Relaxed structures: P-4m2 AlInAs2(100) [zincblende (110)] on P63/mmc YCuO2(11-22)

3 cells of AlInAs2(100) on 1 of YCuO2(11-22), with [001] along [1-100]; the film is strained by +3.3% and −4.3% in the plane and −0.3% along its normal. The learned potential PET-MAD placed the film on the substrate, for up to three pairs of terminations. DFT then relaxed up to 6 Å on each side of the interface, with the rest of the substrate held and the rest of the film rigid, and the same atoms of each slab alone.

The interface (18 Al, 36 As, 22 Cu, 18 In, 44 O and 22 Y atoms), relaxed in r2SCAN+rVV10:
160
Lattice="6.0948 0 0 0 11.8803 0 0 0 57.6" pbc="T T F"
O 0.979 6.693 7.241
Cu 1.133 8.359 7.823
O 1.173 10.129 8.214
Y 5.937 5.588 8.472
Y 3.039 11.124 8.553
O 3.962 6.238 8.826
O 4.909 0.304 8.855
Cu 3.879 7.962 9.265
Cu 4.952 2.003 9.402
O 5.035 3.776 9.757
O 4.029 9.686 9.783
Y 6.091 10.678 9.989
Y 3.103 4.872 10.219
O 1.004 5.669 10.379
O 2.049 11.663 10.402
Cu 1.038 7.432 10.888
Cu 2.096 1.5 10.953
O 2.066 3.236 11.443
O 1.016 9.149 11.466
Y 0.016 4.115 11.747
Y 3.045 10.121 11.801
O 4.107 5.165 12.113
O 5.08 11.089 12.079
Cu 5.071 0.938 12.606
Cu 4.087 6.889 12.645
O 5.079 2.67 13.149
O 4.063 8.61 13.149
Y 3.047 3.648 13.452
Y 0 9.588 13.452
O 1.016 4.626 13.755
O 2.032 10.566 13.755
Cu 2.032 0.417 14.292
Cu 1.016 6.357 14.292
O 2.032 2.148 14.829
O 1.016 8.089 14.829
Y 0 3.127 15.133
Y 3.047 9.067 15.133
O 4.063 4.105 15.436
O 5.079 10.045 15.436
Cu 4.063 5.836 15.973
Cu 5.079 11.776 15.973
O 5.079 1.627 16.51
O 4.063 7.568 16.51
Y 3.047 2.606 16.813
Y 0 8.546 16.813
O 1.016 3.584 17.116
O 2.032 9.524 17.116
Cu 1.016 5.315 17.653
Cu 2.032 11.255 17.653
O 2.032 1.106 18.19
O 1.016 7.046 18.19
Y 0 2.085 18.494
Y 3.047 8.025 18.494
O 4.063 3.063 18.797
O 5.079 9.003 18.797
Cu 4.063 4.794 19.334
Cu 5.079 10.734 19.334
O 5.079 0.585 19.871
O 4.063 6.525 19.871
Y 3.047 1.563 20.174
Y 0 7.503 20.174
O 1.014 2.526 20.499
O 2.023 8.456 20.458
Cu 1.996 10.193 20.872
Cu 0.998 4.258 21.016
O 2.015 0.016 21.433
O 0.969 5.989 21.528
Y 3.005 6.977 21.841
Y 0.026 1.048 21.892
O 4.053 1.892 22.208
O 5.048 7.929 22.182
Cu 4.019 3.646 22.658
Cu 5.152 9.63 22.745
O 4.023 5.395 23.157
Y 3.081 0.128 23.341
O 5.212 11.358 23.329
Y 6.052 6.35 23.558
O 1.976 7.34 23.808
O 1.203 1.236 23.872
Cu 1.155 3.01 24.143
O 2.053 10.406 24.327
O 1.074 4.751 24.43
Y 2.859 5.749 24.972
Y 0.46 11.415 25.138
Cu 2.127 8.698 25.235
O 5.014 6.488 25.815
Cu 5.298 8.328 25.881
O 5.296 10.119 26.291
As 2.754 0.317 27.221
As 2.975 4.285 27.435
As 2.764 8.171 27.399
Al 4.436 6.311 27.533
Al 4.147 10.19 27.607
Al 3.968 2.232 28.007
In 1.31 0.248 29.483
In 1.322 4.343 29.47
In 1.266 8.294 29.511
As 5.776 2.286 29.608
As 5.729 6.294 29.594
As 5.628 10.233 29.601
As 2.886 0.328 31.591
Al 4.333 2.304 31.637
As 2.883 4.276 31.595
Al 4.311 6.265 31.622
As 2.883 8.254 31.595
Al 4.322 10.229 31.654
In 1.29 0.326 33.679
As 5.696 2.309 33.68
In 1.29 4.287 33.679
As 5.696 6.269 33.68
In 1.29 8.247 33.679
As 5.696 10.229 33.68
As 2.904 0.322 35.742
Al 4.334 2.303 35.743
As 2.904 4.282 35.742
Al 4.334 6.263 35.743
As 2.904 8.242 35.742
Al 4.334 10.223 35.743
In 1.29 0.326 37.806
As 5.696 2.309 37.806
In 1.29 4.287 37.806
As 5.696 6.269 37.806
In 1.29 8.247 37.806
As 5.696 10.229 37.806
As 2.904 0.322 39.868
Al 4.334 2.303 39.87
As 2.904 4.282 39.868
Al 4.334 6.263 39.87
As 2.904 8.242 39.868
Al 4.334 10.223 39.87
In 1.29 0.326 41.932
As 5.696 2.309 41.933
In 1.29 4.287 41.932
As 5.696 6.269 41.933
In 1.29 8.247 41.932
As 5.696 10.229 41.933
As 2.904 0.322 43.995
Al 4.334 2.303 43.996
As 2.904 4.282 43.995
Al 4.334 6.263 43.996
As 2.904 8.242 43.995
Al 4.334 10.223 43.996
In 1.274 0.324 46.029
In 1.274 4.284 46.029
In 1.274 8.244 46.029
As 5.665 2.304 46.075
As 5.665 6.265 46.075
As 5.665 10.225 46.075
As 2.9 0.32 48.115
As 2.9 4.28 48.115
As 2.9 8.241 48.115
Al 4.337 2.3 48.194
Al 4.337 6.261 48.194
Al 4.337 10.221 48.194
In 0.841 0.319 49.669
In 0.841 4.279 49.669
In 0.841 8.24 49.669
As 5.485 2.299 50.365
As 5.485 6.259 50.365
As 5.485 10.219 50.365

The strained slab of P-4m2 AlInAs2(100) [zincblende (110)] alone (18 Al, 36 As and 18 In atoms), relaxed in r2SCAN+rVV10:
72
Lattice="6.0948 0 0 0 11.8803 0 0 0 38.4" pbc="T T F"
As 2.74 0.324 7.607
As 2.74 4.284 7.607
As 2.74 8.243 7.607
Al 3.877 2.303 8.4
Al 3.877 6.264 8.401
Al 3.877 10.224 8.4
In 1.288 0.324 9.827
In 1.288 4.284 9.827
In 1.288 8.244 9.827
As 5.689 2.304 10.02
As 5.69 6.264 10.02
As 5.689 10.224 10.02
As 2.836 0.325 11.991
As 2.836 4.285 11.991
As 2.836 8.245 11.991
Al 4.284 2.305 12.06
Al 4.284 6.265 12.06
Al 4.284 10.225 12.06
In 1.255 0.322 14.092
As 5.661 2.305 14.093
In 1.255 4.282 14.092
As 5.661 6.265 14.093
In 1.255 8.243 14.092
As 5.661 10.226 14.093
As 2.869 0.318 16.154
Al 4.299 2.299 16.156
As 2.869 4.278 16.154
Al 4.299 6.259 16.156
As 2.869 8.238 16.154
Al 4.299 10.219 16.156
In 1.255 0.322 18.218
As 5.661 2.305 18.219
In 1.255 4.282 18.218
As 5.661 6.265 18.219
In 1.255 8.243 18.218
As 5.661 10.226 18.219
As 2.869 0.318 20.281
Al 4.299 2.299 20.282
As 2.869 4.278 20.281
Al 4.299 6.259 20.282
As 2.869 8.238 20.281
Al 4.299 10.219 20.282
In 1.255 0.322 22.345
As 5.661 2.305 22.345
In 1.255 4.282 22.345
As 5.661 6.265 22.345
In 1.255 8.243 22.345
As 5.661 10.226 22.345
As 2.869 0.318 24.407
Al 4.299 2.299 24.409
As 2.869 4.278 24.407
Al 4.299 6.259 24.409
As 2.869 8.238 24.407
Al 4.299 10.219 24.409
In 1.239 0.32 26.441
In 1.239 4.28 26.441
In 1.239 8.24 26.441
As 5.63 2.3 26.487
As 5.63 6.261 26.487
As 5.63 10.221 26.487
As 2.865 0.316 28.527
As 2.865 4.277 28.527
As 2.865 8.237 28.527
Al 4.302 2.296 28.607
Al 4.302 6.256 28.607
Al 4.302 10.217 28.607
In 0.806 0.315 30.082
In 0.806 4.275 30.082
In 0.806 8.236 30.082
As 5.45 2.295 30.777
As 5.45 6.255 30.777
As 5.45 10.215 30.777

The interface (18 Al, 36 As, 22 Cu, 18 In, 44 O and 22 Y atoms), relaxed in r2SCAN+rVV10:
160
Lattice="6.0948 0 0 0 11.8803 0 0 0 57.6" pbc="T T F"
O 0.979 6.693 7.139
Cu 1.133 8.359 7.721
O 1.173 10.129 8.112
Y 5.937 5.588 8.37
Y 3.039 11.124 8.45
O 3.962 6.238 8.723
O 4.909 0.304 8.753
Cu 3.879 7.962 9.163
Cu 4.952 2.003 9.299
O 5.035 3.776 9.655
O 4.029 9.686 9.681
Y 6.091 10.678 9.886
Y 3.103 4.872 10.116
O 1.004 5.669 10.277
O 2.049 11.663 10.3
Cu 1.038 7.432 10.786
Cu 2.096 1.5 10.85
O 2.066 3.236 11.341
O 1.016 9.149 11.364
Y 0.016 4.115 11.645
Y 3.045 10.121 11.699
O 4.107 5.165 12.011
O 5.08 11.089 11.976
Cu 5.071 0.938 12.504
Cu 4.087 6.889 12.543
O 5.079 2.67 13.047
O 4.063 8.61 13.047
Y 3.047 3.648 13.35
Y 0 9.588 13.35
O 1.016 4.626 13.653
O 2.032 10.566 13.653
Cu 2.032 0.417 14.19
Cu 1.016 6.357 14.19
O 2.032 2.148 14.727
O 1.016 8.089 14.727
Y 0 3.127 15.03
Y 3.047 9.067 15.03
O 4.063 4.105 15.334
O 5.079 10.045 15.334
Cu 4.063 5.836 15.871
Cu 5.079 11.776 15.871
O 5.079 1.627 16.407
O 4.063 7.568 16.407
Y 3.047 2.606 16.711
Y 0 8.546 16.711
O 1.016 3.584 17.014
O 2.032 9.524 17.014
Cu 1.016 5.315 17.551
Cu 2.032 11.255 17.551
O 2.032 1.106 18.088
O 1.016 7.046 18.088
Y 0 2.085 18.391
Y 3.047 8.025 18.391
O 4.063 3.063 18.695
O 5.079 9.003 18.695
Cu 4.063 4.794 19.232
Cu 5.079 10.734 19.232
O 5.079 0.585 19.768
O 4.063 6.525 19.768
Y 3.047 1.563 20.072
Y 0 7.503 20.072
O 1.018 2.537 20.383
O 2.046 8.45 20.389
Cu 1.012 4.264 20.929
Cu 2.044 10.177 20.887
O 2.023 0.037 21.39
O 0.997 5.993 21.441
Y 6.088 1.062 21.745
Y 3.056 6.916 21.762
O 4.058 2.001 22.056
O 5.077 7.931 22.081
Cu 4.059 3.723 22.603
Cu 5.034 9.652 22.631
O 5.084 11.417 23.146
O 4.086 5.43 23.19
Y 3.019 0.391 23.287
Y 0.028 6.378 23.509
O 1.048 1.392 23.727
O 2.096 7.306 23.769
Cu 1.126 3.151 24.054
Cu 2.206 9.042 24.159
O 1.236 4.866 24.447
O 2.067 10.778 24.444
Y 0.232 11.56 24.986
Y 3.027 5.865 25.113
O 5.131 6.592 25.632
Cu 4.948 8.428 25.783
O 5.218 10.182 26.137
As 2.111 8.141 27.324
As 2.03 0.218 27.405
As 1.995 4.29 27.476
In 0.253 6.285 27.477
In 0.405 10.033 27.848
In 0.594 2.243 28.012
Al 3.246 0.236 29.549
As 4.722 6.213 29.538
Al 3.21 8.125 29.514
As 4.626 2.273 29.557
Al 3.216 4.306 29.589
As 4.651 10.119 29.651
As 1.896 0.267 31.637
In 0.189 2.24 31.644
In 0.201 6.214 31.633
As 1.904 8.176 31.636
As 1.885 4.224 31.667
In 0.211 10.153 31.673
Al 3.25 0.263 33.71
As 4.681 2.241 33.709
Al 3.25 4.223 33.71
As 4.681 6.202 33.709
Al 3.25 8.183 33.71
As 4.681 10.162 33.709
As 1.889 0.269 35.773
In 0.2 2.246 35.772
As 1.889 4.229 35.773
In 0.2 6.206 35.772
As 1.889 8.189 35.773
In 0.2 10.166 35.772
Al 3.25 0.263 37.837
As 4.681 2.241 37.835
Al 3.25 4.223 37.837
As 4.681 6.202 37.835
Al 3.25 8.183 37.837
As 4.681 10.162 37.835
As 1.889 0.269 39.9
In 0.2 2.246 39.899
As 1.889 4.229 39.9
In 0.2 6.206 39.899
As 1.889 8.189 39.9
In 0.2 10.166 39.899
Al 3.25 0.263 41.963
As 4.681 2.241 41.961
Al 3.25 4.223 41.963
As 4.681 6.202 41.961
Al 3.25 8.183 41.963
As 4.681 10.162 41.961
As 1.889 0.269 44.026
In 0.2 2.246 44.025
As 1.889 4.229 44.026
In 0.2 6.206 44.025
As 1.889 8.189 44.026
In 0.2 10.166 44.025
Al 3.269 0.27 46.059
As 4.709 2.25 46.119
Al 3.269 4.23 46.059
As 4.709 6.21 46.119
Al 3.269 8.19 46.059
As 4.709 10.17 46.119
As 1.866 0.266 48.092
As 1.866 4.226 48.092
As 1.866 8.186 48.092
In 0.168 2.246 48.282
In 0.168 6.206 48.282
In 0.168 10.166 48.282
Al 3.66 0.268 49.726
Al 3.66 4.228 49.726
Al 3.66 8.188 49.726
As 4.801 2.246 50.494
As 4.801 6.206 50.494
As 4.801 10.166 50.494

The strained slab of P-4m2 AlInAs2(100) [zincblende (110)] alone (18 Al, 36 As and 18 In atoms), relaxed in r2SCAN+rVV10:
72
Lattice="6.0948 0 0 0 11.8803 0 0 0 38.4" pbc="T T F"
As 2.138 0.276 7.625
As 2.14 4.235 7.623
As 2.139 8.195 7.625
In 0.68 2.257 8.31
In 0.681 6.215 8.31
In 0.681 10.176 8.31
Al 3.287 0.28 9.796
Al 3.287 4.239 9.795
Al 3.288 8.199 9.796
As 4.722 2.259 9.868
As 4.721 6.218 9.869
As 4.721 10.18 9.868
As 1.957 0.277 11.917
As 1.958 4.237 11.915
As 1.958 8.197 11.915
In 0.25 2.257 11.957
In 0.25 6.217 11.956
In 0.249 10.177 11.956
Al 3.287 0.275 13.993
As 4.717 2.254 13.992
Al 3.287 4.236 13.993
As 4.717 6.214 13.992
Al 3.287 8.196 13.993
As 4.717 10.174 13.992
As 1.925 0.282 16.056
In 0.236 2.259 16.055
As 1.925 4.242 16.056
In 0.236 6.219 16.055
As 1.925 8.202 16.056
In 0.236 10.179 16.055
Al 3.287 0.275 18.119
As 4.717 2.254 18.118
Al 3.287 4.236 18.119
As 4.717 6.214 18.118
Al 3.287 8.196 18.119
As 4.717 10.174 18.118
As 1.925 0.282 20.183
In 0.236 2.259 20.182
As 1.925 4.242 20.183
In 0.236 6.219 20.182
As 1.925 8.202 20.183
In 0.236 10.179 20.182
Al 3.287 0.275 22.246
As 4.717 2.254 22.244
Al 3.287 4.236 22.246
As 4.717 6.214 22.244
Al 3.287 8.196 22.246
As 4.717 10.174 22.244
As 1.925 0.282 24.309
In 0.236 2.259 24.308
As 1.925 4.242 24.309
In 0.236 6.219 24.308
As 1.925 8.202 24.309
In 0.236 10.179 24.308
Al 3.305 0.282 26.342
Al 3.305 4.242 26.342
Al 3.305 8.203 26.342
As 4.745 2.263 26.402
As 4.745 6.223 26.402
As 4.745 10.183 26.402
As 1.902 0.279 28.374
As 1.902 4.239 28.374
As 1.902 8.199 28.374
In 0.204 2.259 28.565
In 0.204 6.219 28.565
In 0.204 10.179 28.565
Al 3.697 0.281 30.009
Al 3.697 4.241 30.009
Al 3.697 8.201 30.009
As 4.837 2.259 30.777
As 4.837 6.219 30.777
As 4.837 10.179 30.777
